Relaxed structures: In0.1875Al0.5625Ga0.25Sb/Al0.9375Ga0.0625As0.0625Sb0.9375 on GaAs0.0625Sb0.9375(001)

Each layer is strained to the substrate's lattice, and an alloy is one quasirandom cell.

Bulk Al0.9375Ga0.0625As0.0625Sb0.9375, strained in its (001) plane (Al0.9375Ga0.0625As0.0625Sb0.9375), relaxed in r2SCAN+rVV10:
{"group": "Pm", "cell": {"a": 8.598, "b": 8.598, "c": 12.356, "beta": 90.0}, "sites": [["Al", "1a", 0.2482, 0, 0.8145], ["Al", "1a", 0.2494, 0, 0.3125], ["Al", "1a", 0.7507, 0, 0.3125], ["Al", "1a", 0.7518, 0, 0.8147], ["Al", "1b", 0.2377, 0.5, 0.3051], ["Al", "1b", 0.75, 0.5, 0.8131], ["Al", "1b", 0.7623, 0.5, 0.3052], ["Al", "2c", 0.0002, 0.2627, 0.0696], ["Al", "2c", 0.0004, 0.2503, 0.5624], ["Al", "2c", 0.4996, 0.252, 0.5606], ["Al", "2c", 0.4998, 0.251, 0.0622], ["As", "1b", 0, 0.5, 0.1875], ["Ga", "1b", 0.2499, 0.5, 0.8128], ["Sb", "1a", 0.0003, 0, 0.1865], ["Sb", "1a", 0.4998, 0, 0.1872], ["Sb", "1a", 0.5, 0, 0.6875], ["Sb", "1a", 0, 0, 0.6875], ["Sb", "1b", 0.0008, 0.5, 0.6882], ["Sb", "1b", 0.4991, 0.5, 0.6881], ["Sb", "1b", 0.5, 0.5, 0.1882], ["Sb", "2c", 0.2473, 0.2528, 0.9393], ["Sb", "2c", 0.2481, 0.2527, 0.435], ["Sb", "2c", 0.7519, 0.2529, 0.4353], ["Sb", "2c", 0.7527, 0.2519, 0.94]]}

A superlattice of the two layers (36 Al, 2 As, 7 Ga, 5 In and 46 Sb atoms), relaxed in r2SCAN:
96
Lattice="8.5984 0 0 0 8.5984 0 0 0 37.586" pbc="T T T"
In 0.005 4.316 0.77
Al 4.301 4.317 0.771
Al 4.322 8.582 0.778
Al 8.57 8.58 0.82
Sb 2.167 8.506 2.3
Sb 6.371 4.3 2.449
Sb 2.24 4.389 2.4
Sb 6.422 8.597 2.404
In 2.184 2.118 3.977
Ga 6.412 2.134 3.981
Al 2.187 6.479 3.994
Ga 6.417 6.463 3.984
Sb 8.592 6.532 5.487
Sb 8.509 2.07 5.555
Sb 4.313 6.449 5.6
Sb 4.385 2.152 5.664
Ga 4.326 4.311 7.183
In 8.59 4.317 7.171
Al 4.32 8.586 7.177
Al 8.578 8.584 7.168
Sb 2.159 8.597 8.719
Sb 6.44 8.591 8.75
Sb 2.245 4.299 8.808
Sb 6.369 4.301 8.836
Al 2.186 2.123 10.33
Ga 6.418 2.121 10.325
Al 2.19 6.473 10.333
Al 6.418 6.474 10.333
Sb 8.587 2.078 11.83
Sb 8.589 6.523 11.821
Sb 4.316 2.135 11.942
Sb 4.32 6.462 11.939
Al 4.345 4.305 13.5
In 8.554 4.307 13.498
Al 4.322 8.591 13.513
Al 8.566 8.591 13.465
Sb 2.132 8.524 14.987
Sb 6.455 0.002 15.101
Sb 2.236 4.383 15.066
Sb 6.367 4.294 15.229
In 2.155 2.133 16.666
Ga 6.432 2.099 16.723
Al 2.156 6.475 16.654
Ga 6.433 6.496 16.715
Sb 0.014 6.478 18.231
Sb 4.358 2.105 18.346
Sb 8.529 2.123 18.32
Sb 4.275 6.499 18.257
Al 4.31 4.324 19.781
Al 8.58 4.323 19.78
Al 0.089 8.577 19.884
Al 4.204 8.578 19.92
Sb 2.145 4.302 21.318
As 2.138 8.593 21.339
Sb 6.446 4.324 21.355
Sb 6.454 8.574 21.363
Al 2.144 2.048 22.782
Al 2.144 6.547 22.791
Al 6.449 2.148 22.878
Al 6.449 6.451 22.931
Sb 0.022 2.136 24.396
Sb 4.272 2.134 24.392
Sb 0.035 6.462 24.421
Sb 4.26 6.463 24.416
Al 0.004 0.008 25.979
Al 4.292 0.007 25.978
Al 0.019 4.291 25.957
Al 4.277 4.291 25.956
Sb 2.148 0.008 27.537
Sb 6.447 0 27.524
Sb 2.147 4.291 27.532
Sb 6.449 4.298 27.521
Al 6.451 2.136 29.094
Ga 2.147 2.152 29.073
Al 2.147 6.446 29.078
Al 6.451 6.461 29.097
Sb 0.025 2.129 30.641
Sb 4.274 2.137 30.629
Sb 4.282 6.461 30.644
Sb 0.016 6.469 30.655
Al 4.187 0.006 32.219
Al 0.014 4.293 32.169
Al 4.286 4.293 32.169
Al 0.113 0.006 32.252
As 2.169 0.003 33.695
Sb 6.431 0.016 33.668
Sb 2.149 4.297 33.74
Sb 6.45 4.284 33.709
Al 2.167 2.028 35.176
Al 6.436 6.468 35.212
Al 2.167 6.572 35.167
Al 6.435 2.13 35.264
Sb 0.022 2.042 36.749
Sb 0.003 6.557 36.709
Sb 4.28 2.137 36.814
Sb 4.301 6.462 36.773
